Relaxed crystal structures

RaSi2O5 (Pnma), relaxed in HSE06:
{"group": "Pnma", "cell": {"a": 13.886, "b": 7.802, "c": 4.716}, "sites": [["Ra", "4c", 0.455, 0.75, 0.2771], ["Si", "8d", 0.3145, 0.049, 0.8496], ["O", "4c", 0.3331, 0.25, 0.9329], ["O", "8d", 0.2793, -0.048, 0.1397], ["O", "8d", 0.4106, 0.9653, 0.7372]]}

BaSn2O5 (Cmcm), relaxed in HSE06:
{"group": "Cmcm", "cell": {"a": 4.083, "b": 28.265, "c": 4.046}, "sites": [["Ba", "4c", 0, 0.7999, 0.25], ["Sn", "4c", 0, 0.0442, 0.25], ["Sn", "4c", 0, 0.6317, 0.25], ["O", "4c", 0, 0.9715, 0.25], ["O", "4c", 0, 0.559, 0.25], ["O", "4c", 0, 0.1187, 0.25], ["O", "4c", 0, 0.36, 0.25], ["O", "4c", 0, 0.7048, 0.25]]}

SrSn2O5 (Cmcm), relaxed in HSE06:
{"group": "Cmcm", "cell": {"a": 4.026, "b": 27.629, "c": 4.018}, "sites": [["Sr", "4c", 0, 0.7979, 0.25], ["Sn", "4c", 0, 0.0456, 0.25], ["Sn", "4c", 0, 0.6363, 0.25], ["O", "4c", 0, 0.9709, 0.25], ["O", "4c", 0, 0.5615, 0.25], ["O", "4c", 0, 0.1225, 0.25], ["O", "4c", 0, 0.3544, 0.25], ["O", "4c", 0, 0.7105, 0.25]]}

BaSn2O5 (P-1), relaxed in HSE06:
{"group": "P-1", "cell": {"a": 5.417, "b": 8.492, "c": 7.315, "alpha": 56.22, "beta": 107.6, "gamma": 109.13}, "sites": [["Ba", "2i", 0.0573, 0.8016, 0.4383], ["Sn", "2i", 0.2021, 0.3908, 0.0153], ["Sn", "2i", 0.5941, 0.193, -0.0019], ["O", "2i", 0.4203, 0.9115, 0.1982], ["O", "2i", 0.9575, 0.148, 0.2053], ["O", "2i", 0.7406, 0.697, 0.1703], ["O", "2i", 0.5726, 0.3261, 0.1757], ["O", "2i", 0.1591, 0.5264, 0.1735]]}

RaSn2O5 (P-1), relaxed in HSE06:
{"group": "P-1", "cell": {"a": 5.425, "b": 8.525, "c": 7.512, "alpha": 56.45, "beta": 107.42, "gamma": 109.1}, "sites": [["Ra", "2i", 0.056, 0.7978, 0.4389], ["Sn", "2i", 0.2022, 0.3919, 0.0148], ["Sn", "2i", 0.5941, 0.1924, -0.0001], ["O", "2i", 0.4246, 0.9112, 0.194], ["O", "2i", 0.9573, 0.1508, 0.1992], ["O", "2i", 0.7382, 0.6965, 0.1647], ["O", "2i", 0.5708, 0.3268, 0.1714], ["O", "2i", 0.1596, 0.5285, 0.1676]]}

RaGe2O5 (P-1), relaxed in HSE06:
{"group": "P-1", "cell": {"a": 4.936, "b": 7.844, "c": 7.402, "alpha": 57.74, "beta": 106.82, "gamma": 108.91}, "sites": [["Ra", "2i", 0.0524, 0.788, 0.4469], ["Ge", "2i", 0.2002, 0.3926, 0.0102], ["Ge", "2i", 0.5919, 0.19, 0.0009], ["O", "2i", 0.4273, 0.9136, 0.1805], ["O", "2i", 0.9565, 0.1571, 0.1776], ["O", "2i", 0.7341, 0.6967, 0.1538], ["O", "2i", 0.5606, 0.327, 0.1639], ["O", "2i", 0.1605, 0.531, 0.1566]]}

RaSn2O5 (C2/c), relaxed in HSE06:
{"group": "C2/c", "cell": {"a": 12.529, "b": 16.007, "c": 5.492, "beta": 96.76}, "sites": [["Ra", "8f", 0.2111, 0.8673, 0.3063], ["Sn", "4e", 0, 0.0508, 0.25], ["Sn", "4e", 0, 0.2466, 0.25], ["Sn", "4e", 0, 0.4498, 0.25], ["Sn", "4e", 0, 0.6531, 0.25], ["O", "8f", 0.0944, 0.8452, 0.8892], ["O", "8f", 0.0989, 0.0235, 0.9933], ["O", "8f", 0.093, 0.2692, 0.9652], ["O", "8f", 0.0817, 0.452, 0.9382], ["O", "8f", 0.0845, 0.6451, 0.9396]]}

BaSn2O5 (C2/c), relaxed in HSE06:
{"group": "C2/c", "cell": {"a": 12.192, "b": 15.953, "c": 5.475, "beta": 97.19}, "sites": [["Ba", "8f", 0.2109, 0.8658, 0.3083], ["Sn", "4e", 0, 0.0503, 0.25], ["Sn", "4e", 0, 0.246, 0.25], ["Sn", "4e", 0, 0.4498, 0.25], ["Sn", "4e", 0, 0.6537, 0.25], ["O", "8f", 0.0961, 0.8456, 0.8968], ["O", "8f", 0.1002, 0.0271, 0.9877], ["O", "8f", 0.0966, 0.2688, 0.9671], ["O", "8f", 0.0841, 0.4516, 0.9399], ["O", "8f", 0.0869, 0.6457, 0.9405]]}

RaSn2O5 (P-1), relaxed in HSE06:
{"group": "P-1", "cell": {"a": 5.462, "b": 16.1, "c": 7.436, "alpha": 62.06, "beta": 107.18, "gamma": 90.49}, "sites": [["Ra", "2i", 0.1731, 0.1106, 0.4426], ["Ra", "2i", 0.1521, 0.6973, 0.4255], ["Sn", "1a", 0, 0, 0], ["Sn", "1e", 0.5, 0.5, 0], ["Sn", "2i", 0.0055, 0.3961, 0.0167], ["Sn", "2i", 0.5044, 0.1031, 0.0029], ["Sn", "2i", 0.5103, 0.2928, 0.0174], ["O", "2i", 0.4914, 0.153, 0.2125], ["O", "2i", 0.457, 0.7577, 0.1811], ["O", "2i", 0.4004, 0.9615, 0.174], ["O", "2i", 0.4057, 0.3675, 0.1873], ["O", "2i", 0.3938, 0.5681, 0.1516], ["O", "2i", 0.8879, 0.0482, 0.1803], ["O", "2i", 0.8785, 0.8734, 0.1751], ["O", "2i", 0.8844, 0.2789, 0.2135], ["O", "2i", 0.8733, 0.6597, 0.1353], ["O", "2i", 0.8975, 0.4686, 0.1635]]}

RaSn2O5 (C2/c), relaxed in HSE06:
{"group": "C2/c", "cell": {"a": 5.418, "b": 16.118, "c": 13.133, "beta": 109.36}, "sites": [["Ra", "8f", 0.1553, 0.8869, 0.4695], ["Sn", "4e", 0, 0.0887, 0.25], ["Sn", "4e", 0, 0.6906, 0.25], ["Sn", "4e", 0, 0.4851, 0.25], ["Sn", "4e", 0, 0.2928, 0.25], ["O", "8f", 0.4653, 0.8896, 0.3465], ["O", "8f", 0.8858, 0.0075, 0.3435], ["O", "8f", 0.8842, 0.7728, 0.3394], ["O", "8f", 0.4019, 0.0881, 0.3346], ["O", "8f", 0.3986, 0.6884, 0.3351]]}

RaSn2O5 (Cmce), relaxed in HSE06:
{"group": "Cmce", "cell": {"a": 5.965, "b": 10.698, "c": 15.061}, "sites": [["Ra", "8f", 0, 0.1635, 0.0815], ["Sn", "8f", 0, 0.0047, 0.6401], ["Sn", "8f", 0, 0.1726, 0.8248], ["O", "8e", 0.25, 0.2566, 0.25], ["O", "8f", 0, 0.0008, 0.768], ["O", "8f", 0, 0.1679, 0.4051], ["O", "16g", 0.2422, 0.0948, 0.9121]]}

RaSn2O5 (P21/c), relaxed in HSE06:
{"group": "P2_1/c", "cell": {"a": 6.052, "b": 16.147, "c": 5.758, "beta": 120.24}, "sites": [["Ra", "4e", 0.3017, 0.4265, 0.6342], ["Sn", "4e", 0.9495, 0.335, 0.9325], ["Sn", "4e", 0.6481, 0.3301, 0.3327], ["O", "4e", 0.5834, 0.2817, 0.6487], ["O", "4e", 0.0095, 0.2783, 0.6148], ["O", "4e", 0.3016, 0.3835, 0.1328], ["O", "4e", 0.7976, 0.421, 0.6256], ["O", "4e", 0.7947, 0.3915, 0.1324]]}
